Relaxed point defects in YPtSn (P-62m)

Each is one defect in a periodic cell, named by the atoms that it adds and removes. Nearby atoms may have rearranged, and its site needn't be the most stable one. Unless it was free, the lattice is the bulk crystal's, which may come from another functional.

One Y vacancy (Pt18Sn18Y17), relaxed in r2SCAN:
53
Lattice="7.4831 0 -8.0345 -3.7415 6.4805 -8.0345 3.7415 6.4805 8.0345" pbc="T T T"
Pt 3.733 6.481 -12.048
Sn 4.686 4.807 -10.037
Sn 1.689 6.481 -9.992
Sn 4.686 8.154 -10.037
Y 5.984 2.626 -8.036
Y 2.179 3.869 -8.033
Pt 3.684 6.481 -8.035
Y 6.759 6.481 -8.034
Y 2.179 9.092 -8.033
Y 5.984 10.335 -8.036
Sn -2.71 4.848 -6.067
Sn 1.684 6.481 -6.076
Sn -2.71 8.113 -6.067
Pt 3.744 2.163 -6.04
Pt 7.482 4.311 -6.041
Sn 4.687 4.809 -6.034
Sn 4.687 8.152 -6.034
Pt 7.482 8.65 -6.041
Pt 3.744 10.798 -6.04
Pt 0.025 4.261 -5.945
Pt 0.025 8.7 -5.945
Y 5.978 2.626 -4.028
Y 2.217 3.856 -4.008
Y -0.721 6.481 -3.997
Pt 3.727 6.481 -4.026
Y 6.771 6.481 -4.031
Y 2.217 9.105 -4.008
Y 5.978 10.335 -4.028
Pt 3.773 2.225 -2.092
Pt 3.773 10.736 -2.092
Sn 1.031 1.628 -1.969
Pt -0.003 4.312 -1.995
Pt 7.485 4.32 -1.997
Sn 4.722 4.82 -2.006
Sn 1.802 6.481 -2.004
Sn 9.286 6.481 -2.02
Sn 4.722 8.141 -2.006
Pt -0.003 8.649 -1.995
Pt 7.485 8.641 -1.997
Sn 1.031 11.333 -1.969
Y 2.246 3.817 -0.004
Pt 3.734 6.481 -0.002
Y 6.79 6.481 0.001
Pt 11.172 6.481 -0.001
Y 2.246 9.144 -0.004
Sn 4.718 4.821 2.005
Sn 1.804 6.481 1.997
Sn 9.292 6.481 2.023
Sn 4.718 8.14 2.005
Y 2.222 3.847 4.017
Pt 3.737 6.481 4.019
Y 6.773 6.481 4.009
Y 2.222 9.114 4.017

One Pt vacancy (Pt17Sn18Y18), relaxed in r2SCAN:
53
Lattice="7.4831 0 -8.0345 -3.7415 6.4805 -8.0345 3.7415 6.4805 8.0345" pbc="T T T"
Pt 3.738 6.445 -12.038
Sn 4.697 8.159 -10.052
Sn 4.717 4.795 -10.029
Sn 1.792 6.479 -10.048
Y 5.965 2.615 -8.046
Y 2.229 3.863 -8.02
Y -0.719 6.479 -8.02
Pt 3.712 6.503 -8.046
Y 6.765 6.488 -8.046
Y 2.214 9.115 -8.033
Y 5.965 10.321 -8.033
Sn 8.389 1.696 -6.027
Pt 3.782 2.187 -6.026
Pt 0 4.32 -6.017
Sn 4.757 4.849 -6.027
Sn 1.802 6.482 -6.023
Sn 4.702 8.151 -6.026
Pt 7.486 8.592 -6.026
Pt -0.043 8.663 -6.026
Pt 3.742 10.801 -6.037
Y 5.96 2.622 -4.009
Y 2.229 3.863 -4.026
Y -0.719 6.48 -4.026
Pt 3.713 6.501 -4.004
Y 6.773 6.488 -4.009
Y 2.219 9.11 -4.025
Y 5.967 10.328 -4.025
Sn 0.972 1.688 -1.994
Pt 3.746 2.173 -2.01
Pt 0 4.32 -1.969
Pt 7.483 4.32 -2.043
Sn 4.718 4.814 -2.017
Sn 1.794 6.479 -1.994
Sn 9.293 6.468 -2.017
Sn 4.715 8.169 -2.013
Pt -0.013 8.638 -2.01
Pt 7.492 8.631 -2.01
Pt 3.742 10.801 -2.016
Sn 0.976 11.273 -2.013
Y 2.236 3.858 -0.012
Pt 3.776 6.495 -0.012
Y 6.787 6.486 0.001
Y 2.231 9.099 0.014
Pt -0.005 12.924 -0.012
Sn 4.708 4.814 2.008
Sn 1.82 6.417 2.008
Sn 9.298 6.477 2.008
Sn 4.712 8.159 2.011
Sn 0.968 11.281 2.011
Y 2.233 3.851 4.026
Pt 3.774 6.495 4.03
Y 6.78 6.484 4.01
Y 2.231 9.099 4.009

One Sn vacancy (Pt18Sn17Y18), relaxed in r2SCAN:
53
Lattice="7.4831 0 -8.0345 -3.7415 6.4805 -8.0345 3.7415 6.4805 8.0345" pbc="T T T"
Pt 3.703 6.481 -12.028
Sn 4.724 4.792 -10.086
Sn 4.724 8.17 -10.086
Sn 1.793 6.481 -9.969
Pt 3.868 6.481 -8.068
Y 6.806 6.481 -8.055
Y 5.952 2.652 -8.044
Y 2.223 3.934 -7.971
Y -0.681 6.481 -7.953
Y 2.223 9.028 -7.971
Y 5.952 10.309 -8.044
Sn 8.382 1.664 -6.021
Pt 3.726 2.179 -6.032
Pt -0.107 4.246 -6.024
Pt 7.476 4.322 -6.027
Sn 4.686 4.841 -6.025
Sn 4.686 8.121 -6.025
Pt 7.476 8.639 -6.027
Pt -0.107 8.715 -6.024
Pt 3.726 10.782 -6.032
Sn 8.382 11.297 -6.021
Y 2.232 3.902 -4.058
Y -0.668 6.481 -4.108
Y 2.232 9.059 -4.058
Y 5.936 2.636 -4.014
Pt 3.865 6.481 -3.979
Y 6.79 6.481 -4.009
Y 5.936 10.325 -4.014
Sn 1.807 6.481 -2.095
Sn 0.981 1.676 -2.008
Pt 3.735 2.166 -1.98
Pt 0.017 4.316 -2.047
Pt 7.487 4.311 -2.001
Sn 4.732 4.763 -1.965
Sn 9.283 6.481 -2.001
Sn 4.732 8.198 -1.965
Pt 0.017 8.645 -2.047
Pt 7.487 8.65 -2.001
Pt 3.735 10.795 -1.98
Sn 0.981 11.285 -2.008
Y 2.215 3.867 -0.012
Pt 3.717 6.481 -0.026
Y 6.769 6.481 -0.008
Pt 11.209 6.481 -0.011
Y 2.215 9.094 -0.012
Sn 4.719 4.822 2.001
Sn 1.799 6.481 2.004
Sn 9.27 6.481 2.007
Sn 4.719 8.139 2.001
Y 2.231 3.872 4.015
Pt 3.739 6.481 4.022
Y 6.782 6.481 4.038
Y 2.231 9.089 4.015
